Relaxed structures: Pnma Na2S5(001) on Ibam Ba2ZnBi2(010)

1 cell of Na2S5(001) on 2 of Ba2ZnBi2(010), with [100] along [100]; the film is strained by −1.4% and −3.6% in the plane and +2.4% along its normal. The learned potential PET-MAD placed the film on the substrate, for up to three pairs of terminations. DFT then relaxed up to 6 Å on each side of the interface, with the rest of the substrate held and the rest of the film rigid, and the same atoms of each slab alone.

The interface (32 Ba, 32 Bi, 28 Na, 70 S and 16 Zn atoms), relaxed in r2SCAN+rVV10:
178
Lattice="0 7.3039 0 -14.188 0 0 0 0 61.44" pbc="T T F"
Ba -14.184 1.566 6.65
Ba -7.09 1.566 6.65
Ba -10.643 5.75 6.647
Ba -3.549 5.75 6.647
Bi -10.638 2.147 6.902
Bi -3.544 2.147 6.902
Bi -7.095 5.175 6.903
Bi -0.001 5.175 6.903
Zn -12.414 3.661 8.56
Zn -8.868 3.657 8.558
Zn -5.32 3.661 8.56
Zn -1.774 3.657 8.558
Bi -14.185 2.123 10.155
Bi -7.091 2.123 10.155
Bi -10.64 5.183 10.156
Bi -3.546 5.183 10.156
Ba -10.641 1.513 10.51
Ba -3.547 1.513 10.51
Ba -7.094 5.791 10.51
Ba 0 5.791 10.51
Ba -7.094 2.139 13.808
Ba 0 2.139 13.808
Ba -10.641 5.165 13.808
Ba -3.547 5.165 13.808
Bi -10.641 1.528 14.133
Bi -3.547 1.528 14.133
Bi -7.094 5.776 14.133
Bi 0 5.776 14.133
Zn -12.415 0 15.756
Zn -8.867 0 15.756
Zn -5.321 0 15.756
Zn -1.774 0 15.756
Bi -7.094 1.528 17.379
Bi 0 1.528 17.379
Bi -10.641 5.776 17.379
Bi -3.547 5.776 17.379
Ba -10.641 2.139 17.704
Ba -3.547 2.139 17.704
Ba -7.094 5.165 17.704
Ba 0 5.165 17.704
Ba -7.094 1.513 21.002
Ba 0 1.513 21.002
Ba -10.641 5.791 21.002
Ba -3.547 5.791 21.002
Bi -10.641 2.124 21.327
Bi -3.547 2.124 21.327
Bi -7.094 5.179 21.327
Bi 0 5.179 21.327
Zn -12.415 3.652 22.95
Zn -8.867 3.652 22.95
Zn -5.321 3.652 22.95
Zn -1.774 3.652 22.95
Bi -7.094 2.124 24.573
Bi 0 2.124 24.573
Bi -10.641 5.179 24.573
Bi -3.547 5.179 24.573
Ba -10.641 1.513 24.898
Ba -3.547 1.513 24.898
Ba -7.094 5.791 24.898
Ba 0 5.791 24.898
Ba -14.179 2.178 28.053
Ba -10.579 5.119 28.171
Ba -3.562 5.084 28.25
Ba -7.062 2.035 28.269
Bi -10.594 1.521 28.484
Bi -7.045 5.663 28.526
Bi -3.56 1.481 28.578
Bi -14.171 5.88 28.578
Zn -12.284 0.012 30.072
Zn -1.876 7.225 30.144
Zn -8.812 7.206 30.171
Zn -5.33 7.165 30.259
Bi -0.018 1.837 31.413
Bi -10.614 5.746 31.666
Bi -7.123 1.281 31.876
Bi -3.454 5.709 31.852
Ba -10.65 2.165 32.147
Ba -7.048 4.882 32.172
Ba -3.631 2.022 32.288
Ba -14.018 5.607 32.405
S -14.04 2.721 33.925
S -11.701 0.167 34.349
S -9.362 4.137 34.279
S -5.003 3.874 34.435
Na -8.85 0.049 34.456
S -1.751 2.754 34.74
Na -3.61 6.029 35.317
S -2.126 1.013 35.823
S -8.936 2.7 35.834
S -5.576 2.481 35.883
Na -10.916 5.581 35.963
S -12.191 0.824 36.354
S -7.225 3.242 36.841
Na -0.041 6.427 36.847
S -7.18 6.912 36.782
Na -0.104 2.537 37.108
S -2.135 4.596 37.353
S -5.452 6.122 37.606
S -12.222 4.147 37.659
S -8.804 6.101 37.776
Na -3.641 2.279 38.205
Na -10.646 2.034 38.344
S -12.632 5.566 39.107
S -1.795 5.659 39.11
S -4.997 0.007 39.232
S -9.205 7.288 39.419
Na -7.153 1.877 39.487
S -0.125 1.149 39.774
S -0.133 4.801 39.994
Na -7.209 5.481 40.184
S -5.102 3.627 40.417
S -9.321 3.67 40.393
S -12.61 1.88 40.696
S -1.802 1.97 40.694
Na -10.768 5.838 41.361
Na -3.675 5.841 41.357
S -5.537 2.393 42.011
S -8.92 2.474 42.021
S -12.218 0.7 42.338
S -2.248 0.749 42.295
Na -0.14 6.188 42.534
S -7.218 6.861 42.724
S -7.216 3.209 42.928
Na -0.146 2.536 43.123
S -12.223 4.351 43.321
S -2.25 4.402 43.358
S -5.54 6.048 43.646
S -8.922 6.128 43.634
Na -10.769 2.186 44.298
Na -3.675 2.189 44.299
S -12.612 5.528 44.964
S -1.807 5.628 44.957
S -5.109 7.282 45.244
S -9.32 0.014 45.266
Na -7.215 1.832 45.472
S -0.122 1.145 45.664
S -0.133 4.801 45.872
Na -7.209 5.481 46.062
S -5.102 3.627 46.295
S -9.321 3.67 46.272
S -12.61 1.88 46.574
S -1.802 1.97 46.572
Na -10.768 5.838 47.239
Na -3.675 5.841 47.236
S -5.537 2.393 47.889
S -8.92 2.474 47.899
S -12.218 0.7 48.216
S -2.248 0.749 48.174
Na -0.14 6.188 48.412
S -7.218 6.861 48.603
S -7.216 3.209 48.806
Na -0.131 2.497 49.032
S -12.22 4.352 49.188
S -2.232 4.369 49.195
S -8.904 6.103 49.53
S -5.537 6.111 49.541
Na -10.773 2.21 50.198
Na -3.678 2.216 50.193
S -12.662 5.562 50.796
S -1.787 5.574 50.806
S -9.29 0.048 51.128
S -5.156 0.056 51.139
Na -7.229 1.93 51.493
S -0.124 1.087 51.611
S -0.129 4.787 51.759
Na -7.23 5.52 51.942
S -9.336 3.682 52.205
S -5.12 3.689 52.193
S -12.596 1.879 52.512
S -1.844 1.879 52.502
Na -10.823 5.869 52.895
Na -3.634 5.869 52.901
S -8.907 2.738 54.005
S -5.534 2.736 53.99
S -11.999 0.722 54.106
S -2.45 0.727 54.094
Na -0.132 1.8 54.813
S -7.215 3.636 54.777

The strained slab of Pnma Na2S5(001) alone (28 Na and 70 S atoms), relaxed in r2SCAN+rVV10:
98
Lattice="0 7.3039 0 -14.188 0 0 0 0 34.56" pbc="T T F"
Na -7.225 2.642 6.691
S -0.124 0.598 6.836
S -9.58 3.582 7.493
S -4.875 3.612 7.473
S -12.626 1.534 7.57
S -1.801 1.541 7.585
Na -10.716 5.765 8.707
Na -3.706 5.768 8.698
S -8.92 2.401 9.047
S -5.506 2.42 9.031
S -12.205 0.646 9.409
S -2.216 0.641 9.418
Na -0.116 6.105 9.627
S -7.211 6.823 9.841
S -7.214 3.217 9.942
Na -0.115 2.399 10.115
S -12.231 4.262 10.476
S -2.193 4.258 10.462
S -8.863 6.043 10.803
S -5.559 6.031 10.795
Na -10.736 2.126 11.392
Na -3.685 2.122 11.391
S -1.794 5.525 12.048
S -12.642 5.532 12.056
S -9.311 7.276 12.399
S -5.107 7.263 12.392
Na -7.212 1.831 12.53
S -0.121 1.113 12.775
S -0.126 4.76 12.997
Na -7.202 5.44 13.187
S -9.315 3.63 13.397
S -5.095 3.586 13.42
S -12.603 1.84 13.699
S -1.796 1.929 13.697
Na -10.761 5.798 14.364
Na -3.668 5.801 14.36
S -8.913 2.433 15.024
S -5.531 2.353 15.014
S -12.211 0.66 15.341
S -2.241 0.708 15.299
Na -0.133 6.148 15.537
S -7.212 6.821 15.727
S -7.209 3.169 15.931
Na -0.139 2.496 16.127
S -12.216 4.311 16.325
S -2.243 4.361 16.362
S -5.534 6.008 16.649
S -8.916 6.088 16.637
Na -10.762 2.146 17.301
Na -3.668 2.148 17.302
S -12.605 5.488 17.967
S -1.8 5.587 17.96
S -5.102 7.242 18.247
S -9.313 7.278 18.27
Na -7.208 1.792 18.475
S -0.116 1.105 18.668
S -0.126 4.76 18.875
Na -7.202 5.44 19.066
S -9.315 3.63 19.275
S -5.095 3.586 19.299
S -12.603 1.84 19.578
S -1.796 1.929 19.575
Na -10.761 5.798 20.243
Na -3.668 5.801 20.239
S -8.913 2.433 20.902
S -5.531 2.353 20.893
S -12.211 0.66 21.219
S -2.241 0.708 21.177
Na -0.133 6.148 21.416
S -7.212 6.821 21.606
S -7.209 3.169 21.81
Na -0.124 2.456 22.036
S -12.213 4.311 22.191
S -2.225 4.328 22.198
S -8.897 6.062 22.534
S -5.53 6.07 22.544
Na -10.766 2.17 23.201
Na -3.672 2.176 23.197
S -12.655 5.521 23.799
S -1.78 5.533 23.809
S -9.283 0.007 24.131
S -5.149 0.015 24.143
Na -7.222 1.889 24.496
S -0.117 1.046 24.614
S -0.123 4.747 24.762
Na -7.223 5.479 24.946
S -9.329 3.641 25.209
S -5.113 3.648 25.197
S -12.589 1.838 25.516
S -1.837 1.839 25.506
Na -10.816 5.828 25.898
Na -3.627 5.828 25.905
S -8.9 2.697 27.008
S -5.527 2.696 26.993
S -11.993 0.682 27.109
S -2.443 0.687 27.097
Na -0.125 1.759 27.816
S -7.209 3.596 27.781

The interface (32 Ba, 32 Bi, 28 Na, 70 S and 16 Zn atoms), relaxed in r2SCAN+rVV10:
178
Lattice="0 7.3039 0 -14.188 0 0 0 0 64" pbc="T T F"
Ba -14.184 1.566 6.88
Ba -7.09 1.566 6.88
Ba -10.643 5.75 6.877
Ba -3.549 5.75 6.877
Bi -10.638 2.147 7.133
Bi -3.544 2.147 7.133
Bi -7.095 5.175 7.134
Bi -0.001 5.175 7.134
Zn -12.414 3.661 8.79
Zn -8.868 3.657 8.788
Zn -5.32 3.661 8.79
Zn -1.774 3.657 8.788
Bi -14.185 2.123 10.386
Bi -7.091 2.123 10.386
Bi -10.64 5.183 10.386
Bi -3.546 5.183 10.386
Ba -10.641 1.513 10.741
Ba -3.547 1.513 10.741
Ba -7.094 5.791 10.741
Ba 0 5.791 10.741
Ba -7.094 2.139 14.039
Ba 0 2.139 14.039
Ba -10.641 5.165 14.039
Ba -3.547 5.165 14.039
Bi -10.641 1.528 14.364
Bi -3.547 1.528 14.364
Bi -7.094 5.776 14.364
Bi 0 5.776 14.364
Zn -12.415 0 15.987
Zn -8.867 0 15.987
Zn -5.321 0 15.987
Zn -1.774 0 15.987
Bi -7.094 1.528 17.61
Bi 0 1.528 17.61
Bi -10.641 5.776 17.61
Bi -3.547 5.776 17.61
Ba -10.641 2.139 17.934
Ba -3.547 2.139 17.934
Ba -7.094 5.165 17.934
Ba 0 5.165 17.934
Ba -7.094 1.513 21.232
Ba 0 1.513 21.232
Ba -10.641 5.791 21.232
Ba -3.547 5.791 21.232
Bi -10.641 2.124 21.557
Bi -3.547 2.124 21.557
Bi -7.094 5.179 21.557
Bi 0 5.179 21.557
Zn -12.415 3.652 23.18
Zn -8.867 3.652 23.18
Zn -5.321 3.652 23.18
Zn -1.774 3.652 23.18
Bi -7.094 2.124 24.803
Bi 0 2.124 24.803
Bi -10.641 5.179 24.803
Bi -3.547 5.179 24.803
Ba -10.641 1.513 25.128
Ba -3.547 1.513 25.128
Ba -7.094 5.791 25.128
Ba 0 5.791 25.128
Ba -10.641 5.25 28.254
Ba -7.056 2.113 28.467
Ba -0.024 2.112 28.466
Ba -3.54 5.114 28.471
Bi -14.147 5.73 28.743
Bi -7.13 5.72 28.745
Bi -3.54 1.457 28.787
Bi -10.633 1.641 28.829
Zn -8.817 0.029 30.338
Zn -12.455 0.042 30.369
Zn -5.325 7.186 30.417
Zn -1.75 7.221 30.428
Bi -10.615 5.651 31.712
Bi -7.077 1.379 32.012
Bi -3.542 5.68 32.042
Bi -14.173 1.35 32.09
Ba -0.053 4.992 32.326
Ba -3.523 1.978 32.39
Ba -10.633 2.168 32.494
Ba -7.094 5.051 32.466
S -10.699 6.738 34.106
S -12.557 6 34.706
S -8.695 3.546 34.886
S -12.426 3.958 35.004
Na -6.561 1.277 35.14
S -6.644 3.945 35.245
S -2.616 2.286 35.981
Na -9.897 1.548 36.362
Na -9.928 5.364 36.52
S -0.863 1.532 36.762
S -4.199 1.362 36.982
S -7.644 6.936 37.002
S -12.002 7.253 37.175
Na -13.272 4.779 37.743
Na -6.208 4.721 37.873
S -8.038 0.971 38.539
S -0.537 2.568 38.537
S -4.669 2.546 38.619
S -11.374 1.077 38.797
Na -2.611 4.437 38.973
S -9.71 3.875 39.184
Na -2.572 0.825 39.488
S -9.668 0.211 39.572
S -4.715 6.305 39.764
S -0.486 6.262 39.802
S -11.416 4.636 40.091
S -8.025 4.624 40.148
Na -13.282 1.205 40.766
Na -6.187 1.202 40.77
S -4.338 5.141 41.43
S -0.956 5.061 41.42
S -11.854 3.416 41.705
S -7.637 3.368 41.747
Na -9.746 1.552 41.943
S -2.637 2.225 42.133
S -2.634 5.877 42.337
Na -9.753 5.203 42.532
S -7.641 7.019 42.73
S -11.857 7.069 42.767
S -4.341 1.492 43.043
S -0.959 1.412 43.055
Na -13.282 4.856 43.708
Na -6.188 4.854 43.707
S -8.031 0.892 44.373
S -11.414 0.992 44.366
S -0.528 2.646 44.653
S -4.739 2.682 44.675
Na -2.633 4.5 44.881
S -9.729 3.813 45.073
S -9.739 0.164 45.281
Na -2.627 0.845 45.471
S -4.74 6.338 45.681
S -0.521 6.294 45.704
S -8.029 4.548 45.983
S -11.409 4.637 45.981
Na -13.282 1.205 46.645
Na -6.187 1.202 46.648
S -4.338 5.141 47.308
S -0.956 5.061 47.298
S -11.854 3.416 47.583
S -7.637 3.368 47.625
Na -9.746 1.552 47.821
S -2.637 2.225 48.012
S -2.634 5.877 48.215
Na -9.753 5.203 48.411
S -7.641 7.019 48.609
S -11.857 7.069 48.646
S -0.959 1.412 48.933
S -4.341 1.492 48.921
Na -13.282 4.856 49.586
Na -6.188 4.854 49.585
S -11.393 0.996 50.232
S -8.022 0.952 50.213
S -0.541 2.631 50.552
S -4.728 2.663 50.573
Na -2.668 4.513 50.779
S -9.751 3.862 50.912
S -9.704 0.212 51.164
Na -2.658 0.83 51.306
S -4.74 6.296 51.615
S -0.569 6.267 51.695
S -8.031 4.653 51.773
S -11.411 4.617 51.889
Na -13.185 1.165 52.421
Na -6.217 1.166 52.534
S -1.134 5.039 53.256
S -4.453 5.187 53.336
S -7.534 3.483 53.374
S -11.763 3.36 53.499
Na -9.566 1.596 53.739
S -2.762 5.904 54.232
Na -9.427 5.301 54.338
S -11.665 7.115 54.38
S -7.486 7.242 54.738
Na -13.181 5.069 55.013
S -11.532 0.86 56.172
S -8.157 1.122 56.275
S -9.805 0.23 57.13

The strained slab of Pnma Na2S5(001) alone (28 Na and 70 S atoms), relaxed in r2SCAN+rVV10:
98
Lattice="0 7.3039 0 -14.188 0 0 0 0 38.4" pbc="T T F"
S -9.643 3.909 7.268
S -11.278 4.812 8.131
S -7.929 4.549 8.223
Na -6.256 1.391 9.31
S -11.952 3.581 9.655
Na -10.028 1.639 9.984
S -7.783 3.447 9.993
S -2.519 2.271 10.165
Na -9.889 5.262 10.643
S -7.701 7.021 10.885
S -0.834 1.523 11.042
S -11.935 7.151 11.026
S -4.155 1.416 11.139
Na -13.233 4.817 11.823
Na -6.298 4.828 11.952
S -8.043 0.999 12.484
S -11.394 1.039 12.602
S -4.705 2.646 12.714
S -0.515 2.643 12.763
Na -2.611 4.483 13.039
S -9.732 3.884 13.224
S -9.693 0.234 13.474
Na -2.573 0.866 13.592
S -4.71 6.337 13.807
S -0.502 6.289 13.845
S -11.415 4.662 14.138
S -8.064 4.645 14.198
Na -13.28 1.214 14.797
Na -6.186 1.211 14.801
S -0.955 5.07 15.451
S -4.337 5.15 15.461
S -11.853 3.425 15.736
S -7.636 3.377 15.778
Na -9.745 1.561 15.974
S -2.636 2.234 16.164
S -2.633 5.885 16.368
Na -9.752 5.213 16.564
S -7.64 7.028 16.761
S -11.855 7.078 16.799
S -0.958 1.421 17.086
S -4.34 1.501 17.074
Na -13.28 4.865 17.739
Na -6.187 4.863 17.738
S -8.029 0.901 18.404
S -11.412 1 18.397
S -4.737 2.691 18.707
S -0.527 2.655 18.684
Na -2.632 4.509 18.912
S -9.728 3.822 19.104
S -9.738 0.173 19.312
Na -2.626 0.853 19.503
S -4.739 6.347 19.712
S -0.52 6.303 19.735
S -11.408 4.646 20.012
S -8.027 4.557 20.015
Na -13.28 1.214 20.676
Na -6.186 1.211 20.68
S -0.955 5.07 21.329
S -4.337 5.15 21.339
S -11.853 3.425 21.614
S -7.636 3.377 21.656
Na -9.745 1.561 21.852
S -2.636 2.234 22.043
S -2.633 5.885 22.247
Na -9.752 5.213 22.442
S -7.64 7.028 22.64
S -11.855 7.078 22.677
S -0.958 1.421 22.965
S -4.34 1.501 22.953
Na -13.28 4.865 23.618
Na -6.187 4.863 23.616
S -8.021 0.961 24.244
S -11.392 1.005 24.263
S -0.54 2.64 24.584
S -4.727 2.672 24.604
Na -2.667 4.522 24.81
S -9.75 3.871 24.943
S -9.703 0.221 25.195
Na -2.656 0.839 25.337
S -4.739 6.305 25.646
S -0.568 6.276 25.726
S -8.03 4.662 25.804
S -11.41 4.626 25.92
Na -13.184 1.174 26.452
Na -6.216 1.175 26.566
S -1.133 5.048 27.287
S -7.533 3.492 27.405
S -4.452 5.196 27.367
S -11.762 3.369 27.531
Na -9.565 1.605 27.77
S -2.761 5.913 28.263
Na -9.426 5.309 28.369
S -11.664 7.124 28.412
S -7.484 7.251 28.769
Na -13.179 5.078 29.044
S -11.531 0.869 30.203
S -8.155 1.131 30.306
S -9.803 0.239 31.161

The interface (32 Ba, 32 Bi, 28 Na, 70 S and 16 Zn atoms), relaxed in r2SCAN+rVV10:
178
Lattice="0 7.3039 0 -14.188 0 0 0 0 61.44" pbc="T T F"
Ba -14.184 1.566 6.599
Ba -7.09 1.566 6.599
Ba -10.643 5.75 6.596
Ba -3.549 5.75 6.596
Bi -10.638 2.147 6.852
Bi -3.544 2.147 6.852
Bi -7.095 5.175 6.853
Bi -0.001 5.175 6.853
Zn -12.414 3.661 8.509
Zn -8.868 3.657 8.507
Zn -5.32 3.661 8.509
Zn -1.774 3.657 8.507
Bi -14.185 2.123 10.105
Bi -7.091 2.123 10.105
Bi -10.64 5.183 10.105
Bi -3.546 5.183 10.105
Ba -10.641 1.513 10.46
Ba -3.547 1.513 10.46
Ba -7.094 5.791 10.46
Ba 0 5.791 10.46
Ba -7.094 2.139 13.758
Ba 0 2.139 13.758
Ba -10.641 5.165 13.758
Ba -3.547 5.165 13.758
Bi -10.641 1.528 14.082
Bi -3.547 1.528 14.082
Bi -7.094 5.776 14.082
Bi 0 5.776 14.082
Zn -12.415 0 15.706
Zn -8.867 0 15.706
Zn -5.321 0 15.706
Zn -1.774 0 15.706
Bi -7.094 1.528 17.329
Bi 0 1.528 17.329
Bi -10.641 5.776 17.329
Bi -3.547 5.776 17.329
Ba -10.641 2.139 17.653
Ba -3.547 2.139 17.653
Ba -7.094 5.165 17.653
Ba 0 5.165 17.653
Ba -7.094 1.513 20.951
Ba 0 1.513 20.951
Ba -10.641 5.791 20.951
Ba -3.547 5.791 20.951
Bi -10.641 2.124 21.276
Bi -3.547 2.124 21.276
Bi -7.094 5.179 21.276
Bi 0 5.179 21.276
Zn -12.415 3.652 22.899
Zn -8.867 3.652 22.899
Zn -5.321 3.652 22.899
Zn -1.774 3.652 22.899
Bi -7.094 2.124 24.522
Bi 0 2.124 24.522
Bi -10.641 5.179 24.522
Bi -3.547 5.179 24.522
Ba -10.641 1.513 24.847
Ba -3.547 1.513 24.847
Ba -7.094 5.791 24.847
Ba 0 5.791 24.847
Ba -14.159 2.239 28.096
Ba -10.525 5.151 28.133
Ba -7.046 2.106 28.181
Ba -3.482 5.272 28.193
Bi -7.046 5.831 28.398
Bi -3.52 1.651 28.494
Bi -14.12 5.926 28.523
Bi -10.609 1.635 28.582
Zn -1.739 0.183 30.134
Zn -12.143 7.248 30.059
Zn -8.878 0.039 30.206
Zn -5.246 0.042 30.167
Bi -14.013 1.604 31.632
Bi -10.59 5.75 31.722
Bi -7.042 1.315 31.841
Ba -7.015 4.863 31.765
Bi -3.407 5.973 31.766
Ba -14.067 5.241 32.132
Ba -3.56 2.348 32.163
Ba -10.502 2.086 32.778
S -0.85 2.803 33.931
S -4.917 4.566 34.21
S -8.947 4.686 34.228
Na -6.884 6.697 34.522
S -2.502 2.464 35.148
S -11.908 3.297 35.104
Na -10.625 6.247 35.613
Na -3.335 6.346 35.555
S -5.399 3.198 35.83
S -11.951 1.352 35.882
S -8.71 3.39 35.917
S -2.015 1.185 36.676
Na -14 6.889 36.779
S -6.981 3.987 36.852
S -7.062 0.416 36.99
Na -14.044 3.096 36.967
S -1.967 4.879 37.42
S -12.073 5.058 37.562
S -8.73 6.819 37.839
S -5.361 6.87 37.814
Na -10.651 2.754 38.235
Na -3.524 2.833 38.46
S -1.634 6.188 39.004
S -12.483 6.307 39.202
S -9.212 0.709 39.447
S -4.965 0.7 39.487
Na -7.09 2.589 39.539
S -14.166 1.842 39.807
S -14.175 5.484 40.036
Na -7.063 6.164 40.226
S -9.176 4.353 40.435
S -4.957 4.309 40.459
S -12.464 2.563 40.738
S -1.657 2.652 40.736
Na -10.623 6.521 41.403
Na -3.53 6.524 41.399
S -5.392 3.076 42.053
S -8.774 3.157 42.063
S -2.102 1.431 42.338
S -12.073 1.383 42.38
Na -14.182 6.871 42.576
S -7.073 0.24 42.766
S -7.07 3.892 42.97
Na -0.001 3.219 43.166
S -12.077 5.034 43.363
S -2.104 5.085 43.401
S -5.395 6.731 43.688
S -8.777 6.811 43.676
Na -10.623 2.869 44.34
Na -3.529 2.871 44.341
S -12.466 6.211 45.006
S -1.661 6.311 44.999
S -9.175 0.697 45.309
S -4.964 0.661 45.286
Na -7.069 2.515 45.514
S -14.165 1.828 45.706
S -14.175 5.484 45.914
Na -7.063 6.164 46.105
S -4.957 4.309 46.337
S -9.176 4.353 46.314
S -12.464 2.563 46.617
S -1.657 2.652 46.614
Na -10.623 6.521 47.281
Na -3.53 6.524 47.278
S -5.392 3.076 47.931
S -8.774 3.157 47.941
S -2.102 1.431 48.216
S -12.073 1.383 48.258
Na -14.182 6.871 48.455
S -7.073 0.24 48.645
S -7.07 3.892 48.849
Na -14.175 3.159 49.097
S -12.087 5.046 49.274
S -2.075 5.062 49.279
S -8.761 6.777 49.557
S -5.388 6.786 49.569
Na -10.66 2.874 50.268
Na -3.497 2.879 50.265
S -12.502 6.256 50.881
S -1.658 6.268 50.891
S -9.147 0.725 51.148
S -5.005 0.734 51.163
Na -7.082 2.589 51.498
S -14.17 1.832 51.763
S -14.173 5.471 51.839
Na -7.083 6.191 51.944
S -9.158 4.339 52.198
S -5.004 4.347 52.186
S -12.431 2.557 52.658
S -1.719 2.559 52.66
Na -10.562 6.524 52.937
Na -3.599 6.525 52.95
S -8.761 3.429 54.024
S -5.391 3.419 54.002
Na -14.167 0.084 54.077
S -11.811 1.314 54.17
S -2.335 1.313 54.172
S -7.068 4.328 54.787

The strained slab of Pnma Na2S5(001) alone (28 Na and 70 S atoms), relaxed in r2SCAN+rVV10:
98
Lattice="0 7.3039 0 -14.188 0 0 0 0 34.56" pbc="T T F"
S -14.164 1.338 6.845
S -9.444 4.455 7.445
S -4.694 4.478 7.429
Na -7.074 5.695 7.468
S -12.481 2.299 7.552
S -1.652 2.3 7.569
Na -3.448 6.591 8.642
Na -10.675 6.584 8.652
S -8.792 3.204 8.943
S -5.326 3.217 8.928
S -12.075 1.47 9.423
S -2.042 1.465 9.44
Na -14.153 6.926 9.631
S -7.059 0.319 9.761
S -7.058 3.948 9.834
Na -14.153 3.228 10.093
S -2.048 5.073 10.444
S -12.076 5.076 10.459
S -8.724 6.832 10.72
S -5.396 6.822 10.716
Na -10.554 2.948 11.327
Na -3.567 2.947 11.327
S -12.491 6.345 12.036
S -1.646 6.339 12.027
S -9.148 0.762 12.318
S -4.971 0.752 12.315
Na -7.062 2.651 12.48
S -14.159 1.918 12.74
S -14.164 5.564 12.962
Na -7.052 6.244 13.152
S -9.165 4.434 13.362
S -4.946 4.39 13.385
S -12.454 2.644 13.665
S -1.646 2.733 13.662
Na -10.612 6.602 14.329
Na -3.519 6.604 14.326
S -8.764 3.237 14.989
S -5.381 3.157 14.979
S -12.062 1.464 15.306
S -2.091 1.512 15.264
Na -14.171 6.952 15.502
S -7.062 0.321 15.693
S -7.059 3.972 15.896
Na -14.178 3.3 16.092
S -12.066 5.115 16.29
S -2.094 5.165 16.327
S -5.384 6.811 16.614
S -8.766 6.891 16.602
Na -10.613 2.95 17.266
Na -3.519 2.952 17.267
S -12.456 6.292 17.932
S -1.651 6.391 17.926
S -4.953 0.742 18.212
S -9.164 0.778 18.235
Na -7.058 2.596 18.44
S -14.154 1.909 18.633
S -14.164 5.564 18.841
Na -7.052 6.244 19.031
S -9.165 4.434 19.24
S -4.946 4.39 19.264
S -12.454 2.644 19.543
S -1.646 2.733 19.541
Na -10.612 6.602 20.208
Na -3.519 6.604 20.204
S -8.764 3.237 20.868
S -5.381 3.157 20.858
S -2.091 1.512 21.142
S -12.062 1.464 21.185
Na -14.171 6.952 21.381
S -7.062 0.321 21.571
S -7.059 3.972 21.775
Na -14.164 3.24 22.024
S -12.076 5.126 22.2
S -2.064 5.143 22.205
S -8.75 6.857 22.484
S -5.377 6.867 22.496
Na -10.65 2.955 23.194
Na -3.487 2.96 23.192
S -12.491 6.337 23.808
S -1.648 6.349 23.817
S -9.136 0.805 24.074
S -4.995 0.814 24.09
Na -7.072 2.67 24.425
S -14.159 1.913 24.689
S -14.162 5.552 24.765
Na -7.072 6.272 24.87
S -9.147 4.42 25.125
S -4.993 4.428 25.112
S -12.421 2.637 25.584
S -1.709 2.64 25.587
Na -10.552 6.605 25.864
Na -3.589 6.606 25.876
S -5.381 3.5 26.928
Na -14.157 0.164 27.003
S -8.75 3.509 26.95
S -11.8 1.395 27.096
S -2.324 1.394 27.098
S -7.057 4.409 27.714
